Relaxed structures from a DFT study of CH3CH2CH3 adsorbed on Mo(321)

They can include metastable forms and reference structures, such as a clean host or a free molecule. Learned potentials proposed many of the starting structures, and made any amorphous part.

A slab (C3H8Mo66), relaxed in rev-vdW-DF2 with the first 30 atoms held:
77
Lattice="9.9571 0 0 -1.9914 11.1768 0 0 0 25" pbc="T T F"
Mo 0 0 6
Mo 7.966 1.863 6
Mo 5.974 3.726 6
Mo 3.983 5.588 6
Mo 1.991 7.451 6
Mo 0 9.314 6
Mo 2.987 0.532 6.841
Mo 0.996 2.395 6.841
Mo 8.961 4.258 6.841
Mo 6.97 6.121 6.841
Mo 4.978 7.983 6.841
Mo 2.987 9.846 6.841
Mo 5.974 1.065 7.683
Mo 3.983 2.927 7.683
Mo 1.991 4.79 7.683
Mo 0 6.653 7.683
Mo 7.966 8.516 7.683
Mo 5.974 10.379 7.683
Mo 8.961 1.597 8.525
Mo 6.97 3.46 8.525
Mo 4.978 5.322 8.525
Mo 2.987 7.185 8.525
Mo 0.996 9.048 8.525
Mo -0.996 10.911 8.525
Mo 3.983 0.266 9.366
Mo 1.991 2.129 9.366
Mo 0 3.992 9.366
Mo 7.966 5.854 9.366
Mo 5.974 7.717 9.366
Mo 3.983 9.58 9.366
Mo 6.994 0.792 10.215
Mo 5.001 2.652 10.217
Mo 3.005 4.512 10.219
Mo 1.016 6.375 10.219
Mo -0.973 8.242 10.215
Mo 6.993 10.107 10.216
Mo 0.044 1.308 11.071
Mo 8.01 3.17 11.072
Mo 6.013 5.028 11.069
Mo 4.02 6.886 11.071
Mo 2.029 8.751 11.068
Mo 0.04 10.619 11.066
Mo 3.026 1.842 11.906
Mo 1.033 3.705 11.908
Mo -0.968 5.571 11.884
Mo 7.003 7.435 11.902
Mo 5.014 9.294 11.904
Mo 3.027 11.153 11.898
Mo 8.001 0.519 12.771
Mo 6.011 2.376 12.774
Mo 4.003 4.227 12.789
Mo 2.006 6.095 12.778
Mo 0.022 7.967 12.764
Mo 7.995 9.834 12.769
Mo 0.981 1.097 13.49
Mo 8.95 2.963 13.484
Mo 6.94 4.813 13.472
Mo 4.938 6.673 13.48
Mo 2.956 8.533 13.481
Mo 0.97 10.389 13.48
Mo 3.986 1.544 14.229
Mo -0.007 5.294 14.229
Mo 7.908 7.188 14.204
Mo 5.95 9.025 14.224
Mo 3.964 10.881 14.222
Mo 2.049 3.384 14.279
H 0.819 6.417 16.026
H 2.775 4.601 16.057
H 1.541 3.305 16.543
H -0.391 5.098 16.513
C 2.232 4.106 16.902
C 0.362 5.842 16.871
H 2.999 3.606 17.509
H -0.204 6.582 17.455
C 1.45 5.153 17.692
H 2.15 5.915 18.072
H 0.993 4.677 18.575

A slab (C3H8Mo66), relaxed in rev-vdW-DF2 with the first 30 atoms held:
77
Lattice="9.9571 0 0 -1.9914 11.1768 0 0 0 25" pbc="T T F"
Mo 0 0 6
Mo 7.966 1.863 6
Mo 5.974 3.726 6
Mo 3.983 5.588 6
Mo 1.991 7.451 6
Mo 0 9.314 6
Mo 2.987 0.532 6.841
Mo 0.996 2.395 6.841
Mo 8.961 4.258 6.841
Mo 6.97 6.121 6.841
Mo 4.978 7.983 6.841
Mo 2.987 9.846 6.841
Mo 5.974 1.065 7.683
Mo 3.983 2.927 7.683
Mo 1.991 4.79 7.683
Mo 0 6.653 7.683
Mo 7.966 8.516 7.683
Mo 5.974 10.379 7.683
Mo 8.961 1.597 8.525
Mo 6.97 3.46 8.525
Mo 4.978 5.322 8.525
Mo 2.987 7.185 8.525
Mo 0.996 9.048 8.525
Mo -0.996 10.911 8.525
Mo 3.983 0.266 9.366
Mo 1.991 2.129 9.366
Mo 0 3.992 9.366
Mo 7.966 5.854 9.366
Mo 5.974 7.717 9.366
Mo 3.983 9.58 9.366
Mo 6.992 0.788 10.218
Mo 5.001 2.653 10.215
Mo 3.009 4.517 10.217
Mo 1.019 6.378 10.215
Mo -0.975 8.24 10.218
Mo 6.989 10.1 10.218
Mo 0.038 1.299 11.07
Mo 8.004 3.166 11.068
Mo 6.014 5.031 11.069
Mo 4.026 6.895 11.072
Mo 2.032 8.755 11.071
Mo 0.038 10.615 11.069
Mo 3.025 1.843 11.907
Mo 1.032 3.706 11.905
Mo -0.956 5.565 11.902
Mo 7.005 7.431 11.91
Mo 5.017 9.289 11.902
Mo 3.017 11.158 11.894
Mo 7.986 0.513 12.763
Mo 6.001 2.382 12.772
Mo 4.011 4.243 12.771
Mo 2.025 6.108 12.773
Mo 0.03 7.963 12.775
Mo 7.985 9.821 12.786
Mo 0.963 1.085 13.479
Mo 8.931 2.944 13.483
Mo 6.943 4.804 13.482
Mo 4.96 6.687 13.493
Mo 2.97 8.54 13.481
Mo 0.959 10.399 13.479
Mo 3.95 1.58 14.223
Mo 1.972 3.434 14.221
Mo -0.019 5.293 14.224
Mo 7.962 7.139 14.229
Mo 3.942 10.899 14.197
Mo 6.016 8.991 14.275
H 6.881 10.214 15.935
H 6.737 0.398 16.355
H 5.47 9.162 16.54
H 8.987 1.473 16.568
C 6.179 9.991 16.781
C 7.429 0.086 17.176
C 8.375 1.248 17.458
H 6.823 9.613 17.59
H 7.822 2.159 17.724
H 4.783 11.063 18.041
H 9.058 1.006 18.286

A slab (C3H8Mo66), relaxed in rev-vdW-DF2 with the first 30 atoms held:
77
Lattice="9.9571 0 0 -1.9914 11.1768 0 0 0 25" pbc="T T F"
Mo 0 0 6
Mo 7.966 1.863 6
Mo 5.974 3.726 6
Mo 3.983 5.588 6
Mo 1.991 7.451 6
Mo 0 9.314 6
Mo 2.987 0.532 6.841
Mo 0.996 2.395 6.841
Mo 8.961 4.258 6.841
Mo 6.97 6.121 6.841
Mo 4.978 7.983 6.841
Mo 2.987 9.846 6.841
Mo 5.974 1.065 7.683
Mo 3.983 2.927 7.683
Mo 1.991 4.79 7.683
Mo 0 6.653 7.683
Mo 7.966 8.516 7.683
Mo 5.974 10.379 7.683
Mo 8.961 1.597 8.525
Mo 6.97 3.46 8.525
Mo 4.978 5.322 8.525
Mo 2.987 7.185 8.525
Mo 0.996 9.048 8.525
Mo -0.996 10.911 8.525
Mo 3.983 0.266 9.366
Mo 1.991 2.129 9.366
Mo 0 3.992 9.366
Mo 7.966 5.854 9.366
Mo 5.974 7.717 9.366
Mo 3.983 9.58 9.366
Mo 6.992 0.791 10.217
Mo 5.002 2.652 10.216
Mo 3.008 4.514 10.217
Mo 1.015 6.374 10.217
Mo -0.973 8.239 10.218
Mo 6.992 10.104 10.215
Mo 0.04 1.305 11.069
Mo 8.008 3.169 11.072
Mo 6.015 5.029 11.071
Mo 4.021 6.89 11.069
Mo 2.03 8.751 11.07
Mo 0.039 10.617 11.068
Mo 3.028 1.839 11.902
Mo 1.031 3.705 11.91
Mo -0.958 5.564 11.899
Mo 7.001 7.433 11.899
Mo 5.016 9.293 11.907
Mo 3.023 11.156 11.905
Mo 7.994 0.517 12.771
Mo 6.007 2.381 12.774
Mo 4.013 4.237 12.776
Mo 2.011 6.096 12.783
Mo 0.021 7.965 12.764
Mo 7.993 9.834 12.773
Mo 0.97 1.078 13.482
Mo 8.942 2.961 13.492
Mo 6.952 4.813 13.479
Mo 4.941 6.674 13.482
Mo 2.955 8.535 13.481
Mo 0.966 10.396 13.483
Mo 3.965 1.567 14.225
Mo 1.992 3.411 14.227
Mo 7.916 7.181 14.197
Mo 5.946 9.028 14.226
Mo 3.963 10.884 14.22
Mo 0.038 5.271 14.269
H 0.873 6.501 15.868
H -0.395 5.311 16.498
H -1.144 7.7 16.738
C 0.352 6.099 16.784
H 1.924 4.635 17.176
C -0.396 7.263 17.425
C 1.412 5.469 17.682
H 0.302 8.071 17.694
H 2.174 6.213 17.956
H -0.924 6.941 18.335
H 0.96 5.08 18.608

A slab (C3H8Mo66), relaxed in rev-vdW-DF2 with the first 30 atoms held:
77
Lattice="9.9571 0 0 -1.9914 11.1768 0 0 0 25" pbc="T T F"
Mo 0 0 6
Mo 7.966 1.863 6
Mo 5.974 3.726 6
Mo 3.983 5.588 6
Mo 1.991 7.451 6
Mo 0 9.314 6
Mo 2.987 0.532 6.841
Mo 0.996 2.395 6.841
Mo 8.961 4.258 6.841
Mo 6.97 6.121 6.841
Mo 4.978 7.983 6.841
Mo 2.987 9.846 6.841
Mo 5.974 1.065 7.683
Mo 3.983 2.927 7.683
Mo 1.991 4.79 7.683
Mo 0 6.653 7.683
Mo 7.966 8.516 7.683
Mo 5.974 10.379 7.683
Mo 8.961 1.597 8.525
Mo 6.97 3.46 8.525
Mo 4.978 5.322 8.525
Mo 2.987 7.185 8.525
Mo 0.996 9.048 8.525
Mo -0.996 10.911 8.525
Mo 3.983 0.266 9.366
Mo 1.991 2.129 9.366
Mo 0 3.992 9.366
Mo 7.966 5.854 9.366
Mo 5.974 7.717 9.366
Mo 3.983 9.58 9.366
Mo 6.991 0.789 10.217
Mo 4.998 2.649 10.218
Mo 3.01 4.514 10.218
Mo 1.018 6.378 10.215
Mo -0.974 8.242 10.217
Mo 6.993 10.103 10.216
Mo 0.041 1.304 11.071
Mo 8.004 3.164 11.07
Mo 6.012 5.025 11.071
Mo 4.022 6.892 11.068
Mo 2.031 8.756 11.069
Mo 0.042 10.62 11.072
Mo 3.024 1.839 11.898
Mo 1.027 3.708 11.899
Mo -0.958 5.568 11.907
Mo 7.006 7.43 11.905
Mo 5.019 9.29 11.902
Mo 3.022 11.156 11.91
Mo 7.995 0.511 12.776
Mo 5.994 2.371 12.784
Mo 4.003 4.239 12.765
Mo 2.019 6.108 12.772
Mo 0.028 7.968 12.771
Mo 7.999 9.832 12.774
Mo 0.977 1.087 13.478
Mo 8.923 2.948 13.482
Mo 6.937 4.81 13.482
Mo 4.948 6.669 13.483
Mo 2.961 8.529 13.482
Mo 0.977 10.412 13.491
Mo 1.941 3.456 14.197
Mo -0.028 5.303 14.226
Mo 7.945 7.158 14.22
Mo 5.955 9.018 14.225
Mo 3.984 10.862 14.228
Mo 4.019 1.544 14.268
H 4.789 2.754 15.926
H 3.552 1.494 16.474
C 4.266 2.294 16.812
H 2.711 3.838 16.812
H 5.881 0.867 17.168
C 3.462 3.395 17.493
C 5.328 1.656 17.703
H 4.123 4.212 17.821
H 6.058 2.412 18.031
H 2.926 3.006 18.372
H 4.87 1.206 18.596

A slab (C3H8Mo66), relaxed in rev-vdW-DF2 with the first 30 atoms held:
77
Lattice="9.9571 0 0 -1.9914 11.1768 0 0 0 25" pbc="T T F"
Mo 0 0 6
Mo 7.966 1.863 6
Mo 5.974 3.726 6
Mo 3.983 5.588 6
Mo 1.991 7.451 6
Mo 0 9.314 6
Mo 2.987 0.532 6.841
Mo 0.996 2.395 6.841
Mo 8.961 4.258 6.841
Mo 6.97 6.121 6.841
Mo 4.978 7.983 6.841
Mo 2.987 9.846 6.841
Mo 5.974 1.065 7.683
Mo 3.983 2.927 7.683
Mo 1.991 4.79 7.683
Mo 0 6.653 7.683
Mo 7.966 8.516 7.683
Mo 5.974 10.379 7.683
Mo 8.961 1.597 8.525
Mo 6.97 3.46 8.525
Mo 4.978 5.322 8.525
Mo 2.987 7.185 8.525
Mo 0.996 9.048 8.525
Mo -0.996 10.911 8.525
Mo 3.983 0.266 9.366
Mo 1.991 2.129 9.366
Mo 0 3.992 9.366
Mo 7.966 5.854 9.366
Mo 5.974 7.717 9.366
Mo 3.983 9.58 9.366
Mo 6.993 0.79 10.215
Mo 5 2.652 10.217
Mo 3.006 4.511 10.217
Mo 1.018 6.376 10.218
Mo -0.973 8.242 10.215
Mo 6.992 10.106 10.217
Mo 0.043 1.307 11.072
Mo 8.007 3.167 11.07
Mo 6.012 5.027 11.068
Mo 4.021 6.888 11.07
Mo 2.03 8.755 11.068
Mo 0.04 10.619 11.069
Mo 3.022 1.843 11.91
Mo 1.034 3.701 11.903
Mo -0.967 5.57 11.893
Mo 7.008 7.431 11.907
Mo 5.014 9.294 11.905
Mo 3.027 11.154 11.902
Mo 7.999 0.519 12.773
Mo 6.004 2.375 12.775
Mo 4.002 4.233 12.786
Mo 2.012 6.102 12.762
Mo 0.027 7.971 12.772
Mo 7.993 9.832 12.771
Mo 0.977 1.099 13.493
Mo 8.944 2.952 13.48
Mo 6.933 4.811 13.479
Mo 4.946 6.673 13.479
Mo 2.957 8.533 13.482
Mo 0.969 10.393 13.482
Mo 3.978 1.552 14.23
Mo -0.042 5.311 14.197
Mo 7.932 7.169 14.223
Mo 5.955 9.023 14.221
Mo 3.964 10.882 14.224
Mo 2.033 3.404 14.275
H 2.889 4.64 15.937
H 0.746 6 16.341
H 1.478 3.592 16.544
H 2.99 7.085 16.543
C 2.184 4.423 16.782
C 1.44 5.697 17.166
C 2.382 6.864 17.436
H 2.825 4.051 17.597
H 1.826 7.776 17.696
H 0.786 5.503 18.032
H 3.069 6.632 18.265
